Relaxed structures: P212121 BaSiO3(001) on R-3m KDyS2(10-14)

4 cells of BaSiO3(001) on 3 of KDyS2(10-14), with [100] along [3-2-1-1]; the film is strained by +4.5% and −2.3% in the plane and −0.4% along its normal. The learned potential PET-MAD placed the film on the substrate, for up to three pairs of terminations. DFT then relaxed up to 6 Å on each side of the interface, with the rest of the substrate held and the rest of the film rigid, and the same atoms of each slab alone.

The interface (24 Ba, 21 Dy, 21 K, 72 O, 42 S and 24 Si atoms), relaxed in r2SCAN+rVV10:
204
Lattice="4.0184 8.6279 0 -8.0367 8.6279 0 0 0 50.4" pbc="T T F"
K -4.013 5.969 6.776
K 0.005 5.969 6.776
S -6.025 8.453 6.771
S -2.007 8.453 6.771
S 2.012 8.453 6.771
K -4.013 14.597 6.776
S -2.008 3.482 7.122
S -6.026 12.11 7.122
S -2.008 12.11 7.122
Dy 0 1.564 7.155
Dy -4.018 10.192 7.155
Dy 0 10.192 7.155
S 0.001 1.685 9.8
S -4.018 10.313 9.8
S 0.001 10.313 9.8
Dy -2.01 3.602 9.871
K -6.026 7.853 9.873
K -2.007 7.853 9.873
K 2.011 7.853 9.873
Dy -6.028 12.23 9.871
Dy -2.01 12.23 9.871
S -4.019 5.452 10.05
S 0 5.452 10.05
S -4.019 14.08 10.05
S -2.009 3.582 12.648
S -6.028 12.21 12.648
S -2.009 12.21 12.648
K 0 1.142 12.829
Dy -4.018 5.456 12.829
Dy 0 5.456 12.829
K -4.018 9.77 12.829
K 0 9.77 12.829
Dy -4.018 14.084 12.829
S -6.028 7.329 13.01
S -2.009 7.329 13.01
S 2.009 7.329 13.01
S -4.018 5.454 15.582
S 0 5.454 15.582
S -4.018 14.082 15.582
K -2.009 3.013 15.763
Dy -6.028 7.327 15.763
Dy -2.009 7.327 15.763
Dy 2.009 7.327 15.763
K -6.028 11.641 15.763
K -2.009 11.641 15.763
S 0 0.573 15.944
S -4.018 9.201 15.944
S 0 9.201 15.944
S -6.028 7.325 18.516
S -2.009 7.325 18.516
S 2.009 7.325 18.516
Dy 0 0.571 18.697
K -4.018 4.885 18.697
K 0 4.885 18.697
Dy -4.018 9.199 18.697
Dy 0 9.199 18.697
K -4.018 13.513 18.697
S -2.009 2.444 18.878
S -6.028 11.072 18.878
S -2.009 11.072 18.878
S 0.064 0.582 21.444
S -4.042 9.225 21.494
S -0.057 9.172 21.471
Dy -2.049 2.345 21.627
S -0.053 4.339 21.576
K 2.036 6.829 21.587
Dy -5.976 11.123 21.613
K -5.961 6.726 21.675
K -2.117 6.772 21.679
Dy -2.035 11.105 21.665
S -4.006 13.01 21.792
S 0.023 12.855 21.878
Dy -0.056 4.507 24.104
S -1.831 2.349 24.369
S -6.065 11.366 24.393
K -7.687 8.781 24.527
S -2.167 11.125 24.453
S 1.839 6.387 24.636
Dy -4.088 13.285 24.645
K -0.282 8.569 24.742
Dy 0.093 12.701 24.691
K -4.106 8.735 24.757
S -1.83 14.781 24.815
S -2.093 6.007 24.867
O -4.416 13.587 26.788
O 0.252 12.156 26.924
O -1.395 8.159 27.231
O -7.049 9.831 27.282
Ba 0.814 3.951 27.475
Ba 2.582 8.55 27.494
Ba -2.289 10.539 27.543
Ba -4.343 6.246 27.595
O -4.459 8.93 27.768
O -1.404 2.612 28.088
O 0.727 6.658 28.198
Si -5.972 9.183 28.249
Si 1.06 11.58 28.197
Si -3.813 13.381 28.247
Si -0.778 7.213 28.337
O -2.237 13.162 28.373
O -1.76 5.902 28.696
O -6.54 7.669 28.7
O 0.339 10.131 28.67
O -4.572 11.968 28.725
O -4.28 14.494 29.384
O -3.183 3.909 29.54
O -5.902 9.989 29.734
O -0.794 8.024 29.826
Si -3.529 15.889 29.952
Si -2.421 5.293 30.101
O 3.29 8.303 30.061
Si -0.311 9.592 30.122
Si -5.388 11.535 30.098
O 1.34 3.824 30.225
O -1.665 10.408 30.391
O -3.651 6.207 30.57
Ba -0.839 2.215 30.925
Ba 1.224 6.417 30.906
Ba -3.709 8.737 30.969
Ba -1.83 13.004 31.023
O -1.315 4.96 31.208
O 0.782 9.56 31.286
O -4.377 11.465 31.332
O -2.686 15.582 31.268
O 0.314 1.853 33.298
O 2.323 6.167 33.298
O -2.7 8.324 33.298
O -0.691 12.638 33.298
Ba -2.175 5.551 33.668
Ba -0.166 9.865 33.668
Ba -5.189 12.022 33.668
Ba -3.18 16.336 33.668
O -2.066 2.822 34.203
O -0.057 7.136 34.203
O -5.08 9.293 34.203
O -3.071 13.607 34.203
Si -0.524 2.512 34.486
Si 1.485 6.826 34.486
Si -3.538 8.983 34.486
Si -1.529 13.297 34.486
O 0.216 3.965 34.886
O -4.807 6.121 34.886
O 2.225 8.278 34.886
O -2.798 10.435 34.886
O -0.437 1.648 35.912
O 1.572 5.962 35.912
O -3.451 8.119 35.912
O -1.442 12.433 35.912
Si 0.975 4.444 36.297
Si -4.048 6.601 36.297
Si 2.984 8.758 36.297
Si -2.039 10.915 36.297
O -2.74 5.713 36.536
O -0.731 10.027 36.536
O -5.754 12.184 36.536
O -3.745 16.498 36.536
Ba -2.602 3.125 37.148
Ba -0.593 7.439 37.148
Ba -5.616 9.596 37.148
Ba -3.607 13.91 37.148
O -0.07 4.561 37.495
O -5.093 6.718 37.495
O 1.939 8.875 37.495
O -3.084 11.032 37.495
O -1.567 7.818 39.497
O -6.59 9.975 39.497
O 0.442 12.132 39.497
O -4.581 14.289 39.497
Ba 0.797 4.024 39.9
Ba -4.225 6.181 39.9
Ba 2.807 8.338 39.9
Ba -2.216 10.495 39.9
O -1.288 2.416 40.566
O 0.721 6.73 40.566
O -4.302 8.887 40.566
O -2.292 13.201 40.566
Si -0.836 7.11 40.725
Si -5.859 9.267 40.725
Si 1.173 11.424 40.725
Si -3.85 13.581 40.725
O -1.645 5.685 41.052
O -6.668 7.841 41.052
O 0.364 9.999 41.052
O -4.659 12.155 41.052
O -2.974 3.68 42.135
O -0.965 7.994 42.135
O -5.988 10.151 42.135
O -3.979 14.465 42.135
Si -2.306 5.189 42.531
Si -0.297 9.503 42.531
Si -5.32 11.66 42.531
Si -3.311 15.974 42.531
O 1.428 3.945 42.787
O -3.595 6.102 42.787
O 3.437 8.259 42.787
O -1.586 10.416 42.787
Ba -0.806 2.183 43.299
Ba 1.204 6.497 43.299
Ba -3.819 8.654 43.299
Ba -1.81 12.968 43.299
O -1.158 4.988 43.599
O -6.181 7.145 43.599
O 0.851 9.302 43.599
O -4.172 11.459 43.599

The strained slab of P212121 BaSiO3(001) alone (24 Ba, 72 O and 24 Si atoms), relaxed in r2SCAN+rVV10:
120
Lattice="4.0184 8.6279 0 -8.0367 8.6279 0 0 0 30.24" pbc="T T F"
O -1.729 7.828 6.912
O -6.754 9.984 6.913
O 0.277 12.139 6.912
O -4.744 14.298 6.912
Ba 0.803 4.005 7.262
Ba -4.221 6.162 7.262
Ba 2.812 8.32 7.263
Ba -2.21 10.477 7.262
O -1.314 2.42 7.773
O 0.695 6.733 7.777
O -4.328 8.89 7.774
O -2.319 13.205 7.775
Si -0.851 7.096 8.005
Si -5.874 9.253 8.005
Si 1.158 11.409 8.004
Si -3.865 13.567 8.005
O -1.586 5.617 8.395
O -6.608 7.774 8.395
O 0.425 9.93 8.395
O -4.599 12.089 8.395
O -2.915 3.607 9.476
O -0.906 7.921 9.478
O -5.927 10.078 9.477
O -3.92 14.393 9.477
Si -2.343 5.144 9.806
Si -0.333 9.458 9.806
Si -5.356 11.615 9.806
Si -3.347 15.929 9.806
O 1.363 3.895 9.973
O -3.66 6.052 9.973
O 3.373 8.21 9.973
O -1.65 10.366 9.972
Ba -0.791 2.153 10.657
Ba 1.219 6.466 10.656
Ba -3.804 8.623 10.656
Ba -1.796 12.937 10.657
O -1.307 5.042 11.018
O -6.33 7.199 11.019
O 0.702 9.356 11.019
O -4.32 11.514 11.019
O 0.297 1.839 13.02
O 2.306 6.153 13.02
O -2.717 8.31 13.02
O -0.707 12.624 13.02
Ba -2.192 5.537 13.39
Ba -0.183 9.851 13.39
Ba -5.205 12.008 13.39
Ba -3.196 16.322 13.39
O -2.083 2.807 13.924
O -0.073 7.121 13.924
O -5.096 9.278 13.924
O -3.087 13.592 13.924
Si -0.541 2.498 14.207
Si 1.468 6.812 14.207
Si -3.554 8.969 14.207
Si -1.545 13.283 14.207
O 0.199 3.95 14.608
O -4.824 6.107 14.608
O 2.208 8.264 14.608
O -2.814 10.421 14.608
O -0.453 1.634 15.634
O 1.556 5.948 15.634
O -3.467 8.105 15.634
O -1.458 12.419 15.634
Si 0.959 4.429 16.018
Si -4.064 6.586 16.018
Si 2.968 8.743 16.018
Si -2.055 10.9 16.018
O -2.757 5.698 16.258
O -0.748 10.012 16.258
O -5.771 12.169 16.258
O -3.761 16.483 16.258
Ba -2.619 3.111 16.869
Ba -0.609 7.425 16.869
Ba -5.632 9.582 16.869
Ba -3.623 13.896 16.869
O -0.087 4.546 17.216
O -5.109 6.703 17.216
O 1.923 8.86 17.216
O -3.1 11.017 17.216
O -1.584 7.804 19.219
O -6.607 9.961 19.219
O 0.426 12.118 19.219
O -4.597 14.275 19.219
Ba 0.781 4.009 19.622
Ba -4.242 6.166 19.622
Ba 2.79 8.323 19.622
Ba -2.233 10.48 19.622
O -1.304 2.401 20.288
O 0.705 6.715 20.288
O -4.318 8.872 20.288
O -2.309 13.186 20.288
Si -0.852 7.095 20.446
Si -5.875 9.252 20.446
Si 1.157 11.409 20.446
Si -3.866 13.566 20.446
O -1.661 5.67 20.774
O -6.684 7.827 20.774
O 0.348 9.984 20.774
O -4.675 12.141 20.774
O -2.991 3.666 21.856
O -0.981 7.979 21.856
O -6.005 10.136 21.856
O -3.995 14.45 21.856
Si -2.323 5.175 22.252
Si -0.313 9.489 22.252
Si -5.336 11.646 22.252
Si -3.327 15.959 22.252
O 1.411 3.931 22.508
O -3.612 6.087 22.508
O 3.42 8.244 22.508
O -1.603 10.401 22.508
Ba -0.822 2.169 23.02
Ba 1.187 6.483 23.02
Ba -3.836 8.64 23.02
Ba -1.826 12.954 23.02
O -1.175 4.973 23.321
O -6.198 7.13 23.321
O 0.834 9.287 23.321
O -4.188 11.444 23.321
